Relaxed structures: Cmcm ZrSi(111) on Fm-3m TaN(100)

3 cells of ZrSi(111) on 8 of TaN(100), with [11-2] along [011]; the film is strained by −1.5% and −4.5% in the plane and +1.3% along its normal. The learned potential PET-MAD placed the film on the substrate, for up to three pairs of terminations. DFT then relaxed up to 6 Å on each side of the interface, with the rest of the substrate held and the rest of the film rigid, and the same atoms of each slab alone.

The interface (48 N, 30 Si, 48 Ta and 30 Zr atoms), relaxed in r2SCAN+rVV10:
156
Lattice="-6.2063 0 0 -3.1032 -12.4126 0 0 0 38.4" pbc="T T F"
N -6.484 -9.41 6.744
N -3.381 -9.41 6.744
N -6.484 -6.307 6.744
N -3.381 -6.307 6.744
N -6.484 -3.204 6.744
N -3.381 -3.204 6.744
N -3.381 -0.101 6.744
N -0.277 -0.101 6.744
Ta -8.037 -10.965 7.106
Ta -4.934 -10.965 7.106
Ta -8.037 -7.862 7.106
Ta -4.934 -7.862 7.106
Ta -4.934 -4.759 7.106
Ta -1.831 -4.759 7.106
Ta -4.934 -1.655 7.106
Ta -1.831 -1.655 7.106
Ta -6.444 -9.388 9.031
Ta -3.341 -9.388 9.031
Ta -6.444 -6.285 9.031
Ta -3.341 -6.285 9.031
Ta -6.444 -3.182 9.031
Ta -3.341 -3.182 9.031
Ta -3.341 -0.079 9.031
Ta -0.238 -0.079 9.031
N -7.995 -10.936 9.282
N -4.892 -10.936 9.282
N -7.995 -7.833 9.282
N -4.892 -7.833 9.282
N -4.892 -4.73 9.282
N -1.789 -4.73 9.282
N -4.892 -1.627 9.282
N -1.789 -1.627 9.282
N -6.507 -9.402 11.286
N -3.404 -9.402 11.286
N -6.507 -6.299 11.286
N -3.404 -6.299 11.286
N -6.507 -3.196 11.286
N -3.404 -3.196 11.286
N -3.404 -0.093 11.286
N -0.301 -0.093 11.286
Ta -8.05 -10.951 11.497
Ta -4.947 -10.951 11.497
Ta -8.05 -7.848 11.497
Ta -4.947 -7.848 11.497
Ta -4.947 -4.744 11.497
Ta -1.844 -4.744 11.497
Ta -4.947 -1.641 11.497
Ta -1.844 -1.641 11.497
Ta -3.187 -9.487 13.528
Ta -6.588 -9.401 13.55
Ta -6.36 -6.254 13.528
Ta -6.46 -3.19 13.499
Ta -3.293 -3.137 13.483
Ta -3.172 -0.187 13.512
Ta -0.322 -0.123 13.496
N -7.916 -11.171 13.617
N -4.861 -8.022 13.576
N -8.084 -7.665 13.559
Ta -3.552 -6.221 13.552
N -4.909 -10.874 13.725
N -4.884 -1.622 13.737
N -1.817 -4.762 13.755
N -4.903 -4.583 13.8
N -1.738 -1.722 13.921
Ta -8.084 -10.892 15.724
N -3.39 -9.384 15.736
Ta -7.901 -7.939 15.661
Ta -5.018 -7.804 15.699
N -3.276 -6.303 15.72
N -6.575 -6.176 15.741
N -6.4 -3.185 15.713
N -0.18 -0.133 15.72
N -6.378 -9.542 15.802
N -3.354 -3.158 15.766
N -3.374 -0.107 15.797
Ta -4.87 -11.078 15.977
Ta -4.897 -4.771 16.034
Ta -1.783 -4.603 16.106
Ta -4.904 -1.654 16.061
Ta -1.747 -1.634 16.166
N -4.737 -8.02 17.731
N -8.053 -7.869 17.701
N -7.964 -10.869 17.803
Ta -6.301 -6.437 17.926
Ta -3.519 -6.342 17.917
Ta -0.217 -0.105 17.998
N -4.854 -10.849 18.136
Ta -6.449 -9.298 18.119
Ta -3.551 -3.312 18.059
Ta -3.255 -0.065 18.091
N -1.81 -5.082 18.226
N -5.011 -1.754 18.209
N -5.124 -4.688 18.282
Ta -3.17 -9.376 18.412
N -1.822 -1.501 18.51
Ta -6.991 -3.292 18.718
Si -6.062 -7.707 20.245
Si -9.068 -11.701 20.399
Zr -1.795 -5.844 20.434
Zr -4.894 -1.753 20.443
Zr -4.931 -10.184 20.545
Si -2.866 -3.411 20.49
Zr -4.894 -5.145 20.623
Si -3.745 -7.632 20.758
Zr -1.723 -1.03 20.967
Si -6.88 -11.783 21.068
Zr -7.955 -9.313 21.125
Si -6.826 -3.428 21.248
Si -3.903 -9.279 22.886
Si -6.999 -5.19 22.87
Si -3.892 -1.024 22.896
Zr -5.933 -7.625 23.009
Zr -9.059 -11.768 23.078
Zr -2.832 -3.498 23.097
Zr -2.826 -6.817 23.542
Zr -5.91 -10.95 23.618
Zr -5.88 -2.664 23.637
Si -4.83 -5.141 23.731
Si -7.936 -9.245 23.808
Si -1.726 -0.984 23.788
Si -8.065 -10.979 25.48
Si -4.962 -6.841 25.48
Si -1.859 -2.704 25.48
Zr -3.893 -9.289 25.652
Zr -6.997 -5.151 25.652
Zr -3.893 -1.014 25.652
Zr -6.955 -8.468 26.216
Zr -3.852 -4.331 26.216
Zr -0.748 -0.193 26.216
Si -5.886 -10.916 26.387
Si -2.782 -6.778 26.387
Si -5.886 -2.641 26.387
Si -2.948 -8.486 28.057
Si -6.051 -4.348 28.057
Si -2.948 -0.211 28.057
Zr -8.07 -10.923 28.252
Zr -4.967 -6.786 28.252
Zr -1.864 -2.648 28.252
Zr -4.947 -10.095 28.82
Zr -1.844 -5.958 28.82
Zr -4.947 -1.82 28.82
Si -6.985 -8.422 28.962
Si -3.882 -4.285 28.962
Si -0.779 -0.147 28.962
Si -7.102 -10.078 30.838
Zr -2.951 -8.396 30.755
Si -3.999 -5.941 30.838
Zr -6.054 -4.259 30.755
Si -0.896 -1.803 30.838
Zr -2.951 -0.121 30.755
Zr -9.134 -11.734 31.3
Zr -6.031 -7.596 31.3
Zr -2.928 -3.459 31.3
Si -4.899 -10.052 31.697
Si -1.796 -5.915 31.697
Si -4.899 -1.777 31.697

The strained slab of Cmcm ZrSi(111) alone (30 Si and 30 Zr atoms), relaxed in r2SCAN+rVV10:
60
Lattice="-6.2063 0 0 -3.1032 -12.4126 0 0 0 25.6" pbc="T T F"
Si -9.05 -11.624 7.041
Si -5.947 -7.487 7.041
Si -2.844 -3.349 7.041
Zr -4.813 -9.935 7.404
Zr -1.71 -5.798 7.404
Zr -4.813 -1.66 7.404
Si -6.839 -11.57 7.847
Si -3.736 -7.433 7.847
Si -6.839 -3.295 7.847
Zr -7.911 -9.13 7.976
Zr -4.808 -4.993 7.976
Zr -1.705 -0.855 7.976
Si -3.862 -9.118 9.751
Si -6.965 -4.98 9.751
Si -3.862 -0.843 9.751
Zr -9.014 -11.593 9.899
Zr -5.911 -7.455 9.899
Zr -2.808 -3.318 9.899
Zr -5.871 -10.778 10.474
Zr -2.768 -6.641 10.474
Zr -5.871 -2.503 10.474
Si -7.903 -9.083 10.676
Si -4.8 -4.945 10.676
Si -1.696 -0.808 10.676
Si -8.05 -10.815 12.348
Si -4.946 -6.677 12.348
Si -1.843 -2.539 12.348
Zr -3.878 -9.124 12.52
Zr -6.981 -4.986 12.52
Zr -3.878 -0.849 12.52
Zr -6.939 -8.304 13.083
Zr -3.836 -4.166 13.083
Zr -0.733 -0.029 13.083
Si -5.87 -10.751 13.255
Si -2.767 -6.614 13.255
Si -5.87 -2.476 13.255
Si -2.932 -8.321 14.924
Si -6.035 -4.184 14.924
Si -2.932 -0.046 14.924
Zr -8.055 -10.759 15.12
Zr -4.951 -6.621 15.12
Zr -1.848 -2.483 15.12
Zr -4.931 -9.931 15.688
Zr -1.828 -5.793 15.688
Zr -4.931 -1.655 15.688
Si -3.866 -12.395 15.829
Si -6.969 -8.258 15.829
Si -3.866 -4.12 15.829
Zr -6.039 -12.369 17.622
Zr -2.936 -8.232 17.622
Zr -6.039 -4.094 17.622
Si -7.087 -9.914 17.706
Si -3.983 -5.776 17.706
Si -0.88 -1.638 17.706
Zr -2.912 -11.569 18.168
Zr -6.015 -7.432 18.168
Zr -2.912 -3.294 18.168
Si -4.884 -9.888 18.565
Si -1.78 -5.75 18.565
Si -4.884 -1.613 18.565
